Relaxed structures from a DFT study of an N vacancy near the interface of Si3N4 on the polar faces of GaN

They can include metastable forms and reference structures, such as a clean host or a free molecule. Learned potentials proposed many of the starting structures, and made any amorphous part.

A periodic cell (Ga75H21N145Si50, charge +3), relaxed in r2SCAN:
291
Lattice="11.4786 0 0 -0.4415 11.4701 0 -0.2932 -0.2245 23.9293" pbc="T T T"
H 7.164 10.309 0.013
N 10.189 1.186 0.329
N 0.029 6.625 0.541
Ga 8.768 2.498 0.649
N 9.19 4.417 0.63
N 3.855 2.714 0.841
N 0.75 3.556 0.822
N 6.129 4.98 0.756
N 2.164 8.858 0.809
N 10.534 9.629 0.769
N 4.321 11.106 0.785
N 1.689 0.427 0.861
N 3.051 5.769 0.862
N 8.295 7.347 0.915
N 5.253 8.079 0.876
N 7.403 10.408 0.994
N 7.106 2.014 1.18
Ga 0.398 1.674 1.3
Ga 1.782 7.03 1.341
Ga 10.128 7.831 1.317
Ga 9.22 10.959 1.253
Ga 3.381 0.903 1.44
Ga 5.67 3.221 1.438
Ga 2.573 4.081 1.448
Ga 10.954 4.881 1.375
Ga 7.839 5.549 1.422
Ga 4.742 6.267 1.399
Ga 0.836 10.17 1.364
Ga 6.524 0.242 1.476
Ga 6.985 8.608 1.53
Ga 3.908 9.339 1.469
N 0.298 1.754 3.303
N 10.943 4.822 3.313
N 1.679 7.083 3.331
N 10.077 7.825 3.293
N 0.787 10.113 3.348
N 9.176 10.932 3.265
N 6.475 0.148 3.421
N 3.457 0.948 3.403
N 5.573 3.285 3.393
N 2.514 4.004 3.394
N 7.835 5.539 3.357
N 4.796 6.31 3.374
N 6.969 8.618 3.44
N 3.876 9.341 3.392
Ga 1.693 0.422 3.983
Ga 0.77 3.507 4.019
Ga 3.004 5.804 3.984
Ga -0.038 6.63 4.018
Ga 8.312 7.383 4.018
Ga 2.099 8.847 4.024
Ga 10.527 9.59 3.975
Ga 7.422 10.408 4.035
Ga 10.316 0.963 4.141
Ga 6.611 1.89 4.088
Ga 3.797 2.744 4.057
Ga 9.27 4.633 4.13
Ga 6.059 5.043 4.056
Ga 5.198 8.074 4.06
Ga 4.264 11.098 4.08
N 1.657 0.452 5.947
N 6.969 1.976 5.94
N 2.998 5.797 5.94
N 8.319 7.332 5.946
N 10.5 9.639 5.923
N 10.073 1.202 5.98
N 3.871 2.735 5.988
N 0.784 3.499 5.956
N 9.193 4.271 5.953
N 6.09 5.029 5.974
N -0.091 6.569 5.95
N 5.202 8.09 5.984
N 2.103 8.869 5.962
N 7.431 10.402 5.965
N 4.312 11.149 6.005
Ga 6.526 0.165 6.648
Ga 8.733 2.478 6.598
Ga 5.624 3.262 6.643
Ga 2.556 4.027 6.631
Ga 10.995 4.787 6.643
Ga 7.831 5.569 6.617
Ga 4.75 6.303 6.623
Ga 1.695 7.081 6.61
Ga 10.082 7.865 6.62
Ga 6.972 8.609 6.602
Ga 3.865 9.355 6.637
Ga 0.787 10.14 6.639
Ga 3.419 0.955 6.652
Ga 0.39 1.734 6.678
Ga 9.182 10.862 6.666
N 8.741 2.489 8.522
N 7.863 5.559 8.519
N 1.7 7.08 8.535
N 6.981 8.619 8.526
N 6.53 0.186 8.575
N 3.425 0.958 8.585
N 0.372 1.722 8.612
N 5.648 3.231 8.559
N 2.559 4.012 8.569
N 10.978 4.783 8.558
N 4.771 6.282 8.552
N 10.094 7.898 8.55
N 3.876 9.348 8.557
N 0.798 10.141 8.591
N 9.197 10.899 8.588
Ga 10.068 1.22 9.222
Ga 6.976 1.972 9.215
Ga 9.19 4.293 9.154
Ga 6.107 5.014 9.193
Ga 2.997 5.795 9.224
Ga -0.067 6.6 9.164
Ga 8.322 7.353 9.15
Ga 5.217 8.076 9.167
Ga 2.119 8.85 9.243
Ga 7.425 10.385 9.224
Ga 4.294 11.13 9.208
Ga 1.691 0.428 9.315
Ga 3.875 2.74 9.25
Ga 0.823 3.508 9.283
Ga 10.536 9.671 9.318
N 8.338 7.371 11.048
N 10.05 1.238 11.143
N 9.189 4.334 11.059
N 6.132 4.977 11.123
N -0.066 6.628 11.068
N 5.239 8.042 11.086
N 4.266 11.087 11.127
N 6.985 1.957 11.161
N 3.886 2.747 11.186
N 2.997 5.795 11.153
N 2.139 8.824 11.183
N 7.42 10.39 11.169
N 1.702 0.419 11.273
N 0.82 3.52 11.256
N 10.545 9.737 11.324
Ga 6.465 0.151 11.733
Ga 8.764 2.561 11.718
Ga 10.952 4.862 11.676
Ga 7.862 5.618 11.739
Ga 4.788 6.248 11.725
Ga 6.992 8.582 11.723
Ga 5.658 3.208 11.799
Ga 1.671 7.044 11.833
Ga 10.087 7.892 11.751
Ga 3.925 9.275 11.774
Ga 3.472 0.954 11.893
Ga 0.339 1.702 11.873
Ga 2.6 4.047 11.948
Ga 9.118 10.996 11.898
Ga 0.925 10.092 12.029
H 0.191 1.506 13.406
H 3.704 1.098 13.459
N 6.111 0.002 13.56
N 8.946 2.949 13.558
N 10.796 5.194 13.597
N 8.084 5.772 13.644
N 5.022 6.099 13.608
N 10.005 7.815 13.639
N 6.992 8.281 13.603
N 1.411 7.115 13.747
N 4.069 8.675 13.75
N 2.966 4.272 13.808
N 9.04 -0.017 13.93
N 5.593 3.126 13.874
N 1.585 9.804 13.948
H -0.01 4.53 14.015
H 6.567 3.381 14.085
Si 9.152 4.569 14.097
H 4.269 9.612 14.136
Si 8.409 7.416 14.159
Si 5.506 7.605 14.205
Si -0.209 6.83 14.274
Si 4.572 4.646 14.365
H 0.463 2.664 14.456
Si 2.395 8.324 14.487
H 9.341 10.958 14.482
Si 5.633 1.332 14.601
Si 6.975 11.162 14.621
Si 8.852 1.709 14.717
N 0.568 3.399 15.16
Si 0.923 10.6 15.237
N 7.281 1.362 15.295
Si 2.192 3.901 15.277
N 1.551 0.808 15.488
N 10.695 10.646 15.651
N 9.211 4.321 15.763
N 4.679 0.461 15.911
N 10.116 1.833 15.905
N 3.392 2.741 15.858
N 5.707 7.639 15.913
N 8.482 7.851 15.862
N 6.604 10.163 15.93
N -0.371 6.782 16.021
N 4.735 4.835 16.093
Si 10.628 3.458 16.178
N 2.819 8.035 16.176
Si -0.073 0.807 16.25
Si 3.044 1.175 16.276
H 9.05 5.112 16.372
N 1.974 5.249 16.408
Si 7.052 8.578 16.443
Si 9.822 7.582 16.895
Si 4.391 7.925 16.905
N 1.311 10.033 16.882
Si 5.286 10.856 16.914
Si 4.567 3.344 16.984
H 6.454 2.065 17.072
Si 3.471 5.393 17.203
Si 0.521 5.75 17.154
Si -0.343 10.195 17.27
N 4.265 9.574 17.535
N 11.09 4.21 17.618
Si 2.528 9.17 17.593
N 5.728 2.368 17.729
N 2.617 1.347 17.927
H 6.813 6.056 17.865
N 10.331 8.916 17.927
N -0.113 0.318 17.973
N 9.411 6.44 18.096
N 4.083 6.696 18.109
N 6.874 0.113 18.168
N 3.532 4.006 18.21
N 7.104 8.759 18.157
H 2.058 0.61 18.33
H 8.784 2.142 18.561
N 0.624 6.742 18.597
Si 7.943 6.004 18.805
Si 2.697 2.732 18.923
Si 7.396 10.355 18.867
Si 10.075 3.891 19.043
Si 5.939 1.264 19.136
N 9.643 2.205 19.106
N 8.368 4.434 19.343
N 2.13 8.853 19.336
Si 10.383 0.686 19.354
Si 10.582 6.516 19.372
N 9.004 10.675 19.475
Si 10.14 9.306 19.622
Si 6.517 8.128 19.715
Si 4.291 6.278 19.822
Si 1.628 7.273 19.934
N 5.007 -0.069 19.962
N 1.326 3.037 19.957
N 3.823 2.299 20.131
N 10.937 4.978 20.085
N 5.451 4.895 20.188
N 2.583 5.862 20.283
N 7.517 6.875 20.269
N 9.925 7.787 20.315
N 4.913 7.923 20.282
N 6.661 9.76 20.317
N 6.425 2.452 20.389
Si 7.119 4.035 20.414
N 2.172 0.317 20.511
Si 1.147 4.663 20.593
N -0.006 9.893 20.594
Si 1.736 10.063 20.576
Si 3.802 0.738 20.792
Si 4.911 3.358 20.756
Si 4.798 9.727 20.797
Si 1.168 1.608 21.02
N 11.026 0.957 21.069
H -0.366 10.704 21.105
Si 8.713 7.421 21.458
H 0.183 8.244 21.523
N 0.726 7.38 21.572
H 7.612 0.959 21.697
N 3.156 9.873 21.685
Si 7.27 10.112 21.908
N 8.358 0.344 22.052
N 7.37 4.294 22.173
Si 9.836 1.258 22.344
N 0.782 4.83 22.317
N 8.242 8.791 22.344
N 4.534 3.633 22.421
N 9.562 6.064 22.356
N 5.551 10.144 22.416
N 4.104 0.942 22.481
N 1.684 2.292 22.536
N 10.103 3.035 22.498
H 5.508 6.146 22.574
Si -0.142 6.25 22.624
Si 8.986 4.452 22.759
Si 5.786 4.739 22.916
Si 4.065 10.822 22.944
Si 3.439 2.405 23.034
Si 0.396 3.352 23.018
H 1.925 8.63 23.714
H 10.165 9.379 23.675
H 7.949 7.278 23.831
H 4.993 7.908 23.784

A periodic cell (Ga75H21N145Si50, net moment 1 μB), relaxed in r2SCAN:
291
Lattice="11.4786 0 0 -0.4415 11.4701 0 -0.2932 -0.2245 23.9293" pbc="T T T"
H 7.182 10.326 0.028
N 10.214 1.166 0.352
Ga 8.589 2.449 0.378
N 0.034 6.621 0.544
N 9.192 4.414 0.616
N 0.773 3.563 0.828
N 6.137 4.97 0.767
N 2.157 8.851 0.84
N 10.524 9.627 0.798
N 4.307 11.088 0.794
N 1.688 0.433 0.862
N 3.852 2.712 0.853
N 3.059 5.769 0.884
N 8.299 7.327 0.935
N 5.259 8.076 0.901
N 7.406 10.4 1.011
Ga 0.377 1.676 1.33
N 7.057 1.983 1.276
Ga 10.129 7.825 1.345
Ga 9.221 10.99 1.303
Ga 10.926 4.836 1.409
Ga 4.754 6.26 1.422
Ga 1.774 7.018 1.374
Ga 0.826 10.181 1.387
Ga 6.513 0.221 1.531
Ga 3.37 0.9 1.47
Ga 5.663 3.209 1.487
Ga 2.576 4.078 1.476
Ga 7.865 5.513 1.461
Ga 3.904 9.331 1.502
Ga 7.003 8.598 1.554
N 0.279 1.748 3.324
N 10.91 4.793 3.338
N 10.082 7.847 3.313
N 9.177 10.995 3.296
N 3.439 0.944 3.423
N 5.619 3.267 3.431
N 2.547 3.991 3.418
N 7.878 5.472 3.386
N 4.804 6.311 3.393
N 1.661 7.071 3.358
N 3.883 9.354 3.421
N 0.785 10.119 3.363
N 6.501 0.163 3.467
N 6.997 8.585 3.463
Ga 7.011 1.991 3.945
Ga 1.629 0.452 3.984
Ga 9.991 1.319 4.02
Ga 0.773 3.502 3.996
Ga 9.169 4.123 4.016
Ga 6.088 5.03 4.048
Ga 3.006 5.799 3.989
Ga -0.092 6.578 4.014
Ga 8.343 7.291 4.016
Ga 2.088 8.85 4.025
Ga 10.495 9.664 3.973
Ga 7.441 10.403 4.029
Ga 3.866 2.724 4.064
Ga 5.214 8.079 4.063
Ga 4.298 11.144 4.09
N 6.984 1.976 5.944
N 10.502 9.642 5.933
N 1.658 0.454 5.96
N 10.067 1.219 5.984
N 3.875 2.734 6.004
N 0.788 3.502 5.955
N 9.194 4.258 5.968
N 6.097 5.029 5.983
N 3.004 5.798 5.953
N -0.089 6.569 5.961
N 8.324 7.327 5.957
N 5.207 8.089 5.996
N 2.105 8.867 5.972
N 7.437 10.399 5.974
N 4.311 11.15 6.024
Ga 6.537 0.197 6.605
Ga 3.415 0.957 6.638
Ga 0.357 1.728 6.634
Ga 8.733 2.48 6.619
Ga 5.652 3.235 6.602
Ga 2.552 4.019 6.611
Ga 10.96 4.778 6.6
Ga 7.868 5.543 6.579
Ga 4.764 6.295 6.61
Ga 1.689 7.076 6.593
Ga 10.083 7.869 6.598
Ga 6.987 8.61 6.584
Ga 3.87 9.358 6.622
Ga 0.784 10.146 6.62
Ga 9.196 10.903 6.622
N 7.866 5.559 8.513
N 1.702 7.082 8.535
N 10.095 7.899 8.549
N 6.983 8.618 8.526
N 6.531 0.187 8.568
N 3.426 0.96 8.589
N 0.373 1.723 8.606
N 8.74 2.489 8.564
N 5.651 3.23 8.553
N 2.56 4.014 8.567
N 10.979 4.783 8.551
N 4.773 6.283 8.554
N 3.876 9.348 8.559
N 0.801 10.143 8.592
N 9.2 10.903 8.579
Ga 9.191 4.296 9.139
Ga -0.068 6.595 9.141
Ga 8.323 7.348 9.127
Ga 5.221 8.076 9.147
Ga 10.072 1.22 9.207
Ga 6.974 1.971 9.201
Ga 3.881 2.745 9.224
Ga 6.114 5.011 9.165
Ga 2.998 5.796 9.204
Ga 2.117 8.853 9.224
Ga 7.429 10.39 9.193
Ga 4.302 11.134 9.183
Ga 1.689 0.436 9.293
Ga 0.819 3.508 9.253
Ga 10.532 9.673 9.287
N 8.338 7.373 11.04
N 10.055 1.239 11.145
N 9.19 4.338 11.06
N 6.133 4.98 11.114
N 2.997 5.798 11.148
N -0.066 6.631 11.059
N 5.239 8.043 11.08
N 4.268 11.089 11.119
N 6.983 1.956 11.166
N 3.886 2.752 11.178
N 0.82 3.523 11.249
N 2.138 8.828 11.179
N 7.421 10.391 11.16
N 1.706 0.424 11.273
N 10.546 9.738 11.318
Ga 6.467 0.151 11.72
Ga 8.765 2.562 11.703
Ga 10.954 4.865 11.657
Ga 7.863 5.62 11.722
Ga 4.789 6.249 11.708
Ga 10.086 7.893 11.732
Ga 6.993 8.584 11.704
Ga 5.658 3.213 11.78
Ga 1.669 7.048 11.817
Ga 3.924 9.278 11.752
Ga 3.479 0.959 11.871
Ga 0.341 1.708 11.863
Ga 2.598 4.049 11.93
Ga 9.12 10.995 11.873
Ga 0.922 10.098 12.011
H 3.747 1.112 13.448
H 0.198 1.52 13.4
N 6.105 -0.005 13.553
N 8.944 2.951 13.553
N 10.795 5.199 13.587
N 8.082 5.774 13.637
N 5.015 6.101 13.601
N 10 7.817 13.629
N 6.987 8.281 13.593
N 1.406 7.123 13.739
N 4.063 8.678 13.742
N 2.959 4.271 13.8
N 9.031 -0.01 13.933
N 5.585 3.13 13.867
H -0.011 4.535 14.004
N 1.576 9.811 13.951
H 6.559 3.379 14.08
Si 9.151 4.572 14.085
Si 8.404 7.418 14.148
H 4.267 9.616 14.122
Si 5.5 7.608 14.193
Si -0.213 6.835 14.262
H 0.456 2.664 14.449
Si 4.565 4.646 14.356
Si 2.389 8.332 14.48
H 9.332 10.964 14.481
Si 5.609 1.328 14.583
Si 6.966 11.169 14.618
Si 8.843 1.711 14.711
N 0.562 3.401 15.152
Si 0.91 10.603 15.241
N 7.265 1.369 15.283
Si 2.186 3.903 15.269
N 1.538 0.81 15.495
N 10.685 10.65 15.66
N 9.21 4.328 15.753
N 4.667 0.458 15.908
N 10.107 1.838 15.903
N 3.382 2.738 15.851
N 5.701 7.646 15.903
N 8.477 7.856 15.854
N 6.599 10.17 15.927
N -0.374 6.787 16.01
N 4.726 4.83 16.085
Si 10.623 3.462 16.173
N 2.812 8.041 16.168
Si -0.087 0.809 16.267
Si 3.033 1.176 16.28
H 9.056 5.121 16.361
N 1.969 5.253 16.397
Si 7.047 8.583 16.439
Si 9.82 7.586 16.889
Si 4.384 7.926 16.898
N 1.304 10.035 16.884
Si 5.282 10.861 16.919
Si 4.556 3.34 16.98
H 6.443 2.061 17.071
Si 0.517 5.755 17.15
Si 3.464 5.391 17.2
Si -0.35 10.203 17.282
N 4.258 9.575 17.528
N 11.089 4.213 17.61
Si 2.521 9.172 17.596
N 5.715 2.364 17.725
H 6.829 6.046 17.831
N 2.606 1.351 17.929
N 10.323 8.917 17.922
N -0.125 0.322 17.985
N 9.417 6.438 18.083
N 4.08 6.695 18.097
N 7.093 8.761 18.149
N 6.858 0.115 18.174
N 3.517 4.001 18.199
H 2.05 0.616 18.338
H 8.776 2.148 18.579
N 0.625 6.754 18.583
Si 7.947 5.996 18.787
Si 2.697 2.729 18.938
Si 7.382 10.355 18.877
Si 10.08 3.891 19.049
N 9.65 2.209 19.097
Si 5.921 1.272 19.153
N 8.372 4.43 19.327
N 2.122 8.861 19.331
Si 10.377 0.692 19.397
Si 10.587 6.519 19.368
N 8.994 10.673 19.462
Si 10.124 9.306 19.622
Si 6.511 8.116 19.711
Si 4.288 6.272 19.819
Si 1.624 7.28 19.936
N 4.997 -0.074 19.965
N 1.333 3.042 19.967
N 3.852 2.287 20.112
N 10.951 4.983 20.072
N 5.441 4.894 20.165
N 7.517 6.861 20.241
N 2.583 5.87 20.265
N 9.914 7.785 20.303
N 4.905 7.912 20.272
N 6.648 9.739 20.314
N 6.434 2.466 20.382
Si 7.129 4.05 20.424
N 2.16 0.328 20.519
Si 1.152 4.668 20.609
N -0.021 9.906 20.578
Si 1.724 10.073 20.58
Si 3.795 0.733 20.808
Si 4.921 3.359 20.762
Si 4.788 9.721 20.806
Si 1.14 1.611 21.048
N 10.998 0.959 21.094
H -0.384 10.725 21.087
Si 8.717 7.38 21.46
H 0.172 8.247 21.505
N 0.724 7.391 21.553
N 3.142 9.876 21.679
H 7.574 0.857 21.878
Si 7.266 10.06 21.917
N 8.372 0.237 22.042
N 7.386 4.352 22.151
N 0.835 4.864 22.323
N 9.586 6.055 22.337
N 8.214 8.728 22.337
Si 9.77 1.301 22.444
N 4.548 3.625 22.422
N 5.533 10.116 22.412
N 4.112 0.935 22.486
N 1.711 2.309 22.534
N 10.22 3.09 22.461
H 5.486 6.131 22.578
Si -0.128 6.255 22.647
Si 9.019 4.435 22.782
Si 5.801 4.735 22.941
Si 0.428 3.38 23.03
Si 4.061 10.812 22.967
Si 3.449 2.4 23.056
H 1.921 8.623 23.747
H 10.154 9.395 23.706
H 4.998 7.908 23.81
H 7.953 7.24 23.85

A periodic cell (Ga75H21N145Si50, charge -4, net moment 1 μB), relaxed in r2SCAN:
291
Lattice="11.4786 0 0 -0.4415 11.4701 0 -0.2932 -0.2245 23.9293" pbc="T T T"
H 7.171 10.297 0.012
N 10.329 1.053 0.231
N 0.059 6.621 0.53
N 9.214 4.425 0.644
N 1.719 0.414 0.846
N 7.032 1.957 0.775
N 0.778 3.547 0.82
N 6.157 4.955 0.789
N 2.183 8.841 0.845
N 10.565 9.595 0.789
N 4.313 11.073 0.788
N 3.862 2.696 0.855
N 3.078 5.756 0.88
N 8.318 7.333 0.949
N 5.279 8.056 0.917
N 7.416 10.389 0.986
Ga 0.381 1.644 1.348
Ga 8.857 2.345 1.343
Ga 9.247 10.964 1.306
Ga 10.946 4.831 1.44
Ga 4.775 6.233 1.448
Ga 1.797 7.011 1.381
Ga 10.154 7.82 1.372
Ga 0.848 10.175 1.405
Ga 6.56 0.283 1.493
Ga 3.381 0.885 1.494
Ga 5.752 3.131 1.461
Ga 2.587 4.062 1.484
Ga 7.895 5.515 1.495
Ga 3.931 9.325 1.514
Ga 7.023 8.609 1.58
N 0.275 1.749 3.308
N 11.051 4.908 3.334
N 10.116 7.854 3.329
N 9.199 10.921 3.261
N 6.44 0.101 3.409
N 3.432 0.941 3.438
N 5.715 3.195 3.416
N 2.584 3.983 3.423
N 7.917 5.507 3.412
N 4.838 6.28 3.413
N 1.723 7.102 3.361
N 3.891 9.329 3.427
N 0.806 10.126 3.377
N 7.007 8.59 3.479
Ga 9.626 1.642 3.637
Ga 1.584 0.487 3.983
Ga 3.929 2.718 4.039
Ga 0.764 3.49 3.975
Ga 9.292 4.127 4.015
Ga 6.149 4.979 4.04
Ga 3.028 5.791 3.988
Ga -0.031 6.629 4.022
Ga 8.366 7.308 4.021
Ga 2.108 8.869 4.029
Ga 10.491 9.7 3.966
Ga 7.467 10.45 3.99
Ga 7.148 1.864 4.06
Ga 5.237 8.069 4.061
Ga 4.291 11.13 4.073
N 10.507 9.672 5.944
N 1.657 0.482 5.97
N 10.053 1.27 6.003
N 3.881 2.76 5.996
N 0.792 3.537 5.954
N 9.205 4.337 6.04
N 6.105 5.045 5.992
N 3.009 5.82 5.96
N -0.07 6.613 5.983
N 8.331 7.37 5.972
N 5.214 8.112 6.003
N 2.113 8.894 5.985
N 7.428 10.434 5.965
N 4.309 11.167 6.024
N 6.942 1.992 6.06
Ga 6.532 0.215 6.627
Ga 3.414 0.983 6.619
Ga 0.312 1.755 6.588
Ga 8.743 2.517 6.585
Ga 5.645 3.259 6.629
Ga 2.549 4.033 6.592
Ga 10.967 4.813 6.605
Ga 7.878 5.583 6.587
Ga 4.774 6.315 6.595
Ga 1.701 7.104 6.597
Ga 10.09 7.907 6.597
Ga 6.999 8.654 6.569
Ga 3.876 9.384 6.618
Ga 0.781 10.177 6.609
Ga 9.197 10.981 6.57
N 7.861 5.609 8.533
N 4.766 6.33 8.548
N 1.706 7.115 8.548
N 6.984 8.655 8.528
N 6.525 0.21 8.597
N 3.428 0.993 8.584
N 0.375 1.76 8.604
N 8.729 2.531 8.584
N 5.64 3.279 8.588
N 2.562 4.045 8.563
N 10.989 4.819 8.578
N 10.097 7.928 8.563
N 3.876 9.385 8.564
N 0.802 10.169 8.594
N 9.197 10.929 8.579
Ga 9.187 4.328 9.125
Ga -0.065 6.628 9.143
Ga 8.321 7.389 9.131
Ga 5.223 8.118 9.141
Ga 10.066 1.257 9.175
Ga 6.968 2.006 9.204
Ga 3.878 2.777 9.232
Ga 0.823 3.533 9.244
Ga 6.109 5.065 9.158
Ga 3.001 5.822 9.195
Ga 2.12 8.887 9.222
Ga 7.433 10.427 9.192
Ga 4.3 11.173 9.187
Ga 1.682 0.472 9.265
Ga 10.527 9.709 9.271
N 10.05 1.269 11.136
N 9.185 4.371 11.068
N 6.129 5.068 11.087
N 2.998 5.828 11.144
N -0.064 6.663 11.072
N 8.342 7.417 11.056
N 5.24 8.106 11.084
N 4.262 11.138 11.122
N 1.69 0.446 11.243
N 6.966 1.991 11.187
N 3.885 2.785 11.179
N 2.143 8.859 11.188
N 7.42 10.43 11.164
N 0.823 3.551 11.255
N 10.547 9.764 11.324
Ga 10.954 4.888 11.644
Ga 8.752 2.585 11.693
Ga 7.855 5.655 11.711
Ga 4.786 6.314 11.702
Ga 10.09 7.926 11.739
Ga 6.997 8.632 11.713
Ga 6.457 0.185 11.753
Ga 0.337 1.729 11.841
Ga 5.66 3.299 11.793
Ga 1.677 7.074 11.815
Ga 3.928 9.339 11.759
Ga 3.455 0.997 11.875
Ga 2.607 4.073 11.932
Ga 9.121 11.026 11.858
Ga 0.919 10.134 11.994
H 3.649 1.058 13.446
H 0.213 1.522 13.383
N 8.962 2.946 13.556
N 10.8 5.208 13.588
N 8.088 5.788 13.638
N 4.912 6.262 13.601
N 10.007 7.827 13.644
N 7.006 8.321 13.612
N 5.669 11.297 13.578
N 5.659 3.511 13.703
N 1.414 7.135 13.745
N 2.962 4.313 13.801
N 4.057 8.777 13.767
N 9.044 -0.028 13.924
H 6.618 3.701 13.984
H -0.004 4.54 13.993
N 1.558 9.809 13.961
Si 9.155 4.572 14.074
H 4.232 9.732 14.118
Si 8.408 7.425 14.154
Si 5.485 7.71 14.2
Si 4.588 4.746 14.3
Si -0.205 6.839 14.264
H 0.463 2.65 14.431
Si 2.4 8.348 14.48
H 9.355 10.954 14.457
Si 5.527 1.168 14.615
Si 6.984 11.109 14.631
Si 8.819 1.689 14.698
N 0.573 3.385 15.137
N 7.258 1.304 15.264
Si 2.21 3.878 15.252
Si 0.905 10.582 15.259
N 1.524 0.784 15.522
N 9.222 4.324 15.743
N 10.681 10.615 15.68
N 3.371 2.685 15.84
N 10.102 1.819 15.893
N 5.705 7.64 15.914
N 8.484 7.835 15.87
N 4.616 0.292 15.999
N -0.368 6.774 16.017
N 6.616 10.14 15.975
Si 10.63 3.44 16.15
N 4.707 4.824 16.059
N 2.823 8.031 16.172
Si -0.102 0.783 16.27
Si 3.034 1.125 16.304
H 9.084 5.114 16.358
N 1.969 5.222 16.405
Si 7.056 8.556 16.468
Si 4.571 3.308 16.917
Si 9.826 7.564 16.902
Si 4.388 7.881 16.918
N 1.31 10.007 16.906
H 6.423 1.981 17.019
Si 5.27 10.785 16.974
Si 0.519 5.725 17.15
Si 3.471 5.35 17.197
Si -0.345 10.18 17.299
N 11.083 4.186 17.597
Si 2.529 9.134 17.614
N 4.278 9.49 17.612
N 5.717 2.318 17.68
H 6.832 6.027 17.84
N 2.591 1.327 17.941
N 10.328 8.894 17.94
N -0.134 0.298 17.988
N 9.415 6.413 18.09
N 4.077 6.652 18.106
N 6.867 0.083 18.192
N 3.545 3.956 18.173
N 7.112 8.726 18.177
H 2.046 0.594 18.367
H 8.748 2.122 18.591
N 0.623 6.72 18.585
Si 7.945 5.973 18.801
Si 2.707 2.711 18.928
Si 7.388 10.328 18.896
Si 10.069 3.862 19.035
Si 5.923 1.256 19.141
N 9.641 2.183 19.073
N 8.366 4.404 19.328
N 2.113 8.819 19.343
Si 10.374 0.673 19.394
Si 10.587 6.486 19.376
N 8.999 10.648 19.485
Si 10.129 9.277 19.645
Si 6.517 8.093 19.742
Si 4.292 6.243 19.829
N 1.331 3.016 19.946
Si 1.619 7.238 19.947
N 4.991 -0.086 19.951
N 3.841 2.273 20.116
N 10.944 4.944 20.058
N 5.439 4.875 20.162
N 2.581 5.829 20.267
N 7.52 6.83 20.256
N 9.917 7.751 20.308
N 4.908 7.884 20.286
N 6.649 9.722 20.326
N 6.417 2.456 20.352
Si 7.132 4.018 20.442
N 2.165 0.294 20.503
Si 1.137 4.625 20.616
N -0.013 9.871 20.599
Si 1.734 10.04 20.59
Si 3.794 0.717 20.804
Si 4.914 3.344 20.766
Si 4.794 9.717 20.812
Si 1.151 1.583 21.033
N 11.018 0.925 21.052
H -0.368 10.708 21.085
N 0.723 7.339 21.549
Si 8.723 7.351 21.48
H 0.185 8.204 21.516
N 3.151 9.854 21.676
Si 7.277 10.087 21.925
N 8.363 0.277 22.059
N 7.382 4.279 22.166
N 0.787 4.806 22.314
N 9.573 6.008 22.336
N 8.227 8.735 22.3
H 7.571 0.843 22.384
N 4.538 3.607 22.419
N 5.536 10.127 22.402
N 4.095 0.917 22.474
Si 9.85 1.194 22.465
N 1.694 2.28 22.518
N 10.146 3.003 22.477
H 5.516 6.072 22.577
Si -0.144 6.216 22.668
Si 8.996 4.365 22.839
Si 0.383 3.321 23.04
Si 5.816 4.68 22.979
Si 4.064 10.81 22.984
Si 3.445 2.378 23.071
H 10.22 9.375 23.699
H 5.02 7.878 23.827
H 1.941 8.625 23.753
H 7.973 7.234 23.867
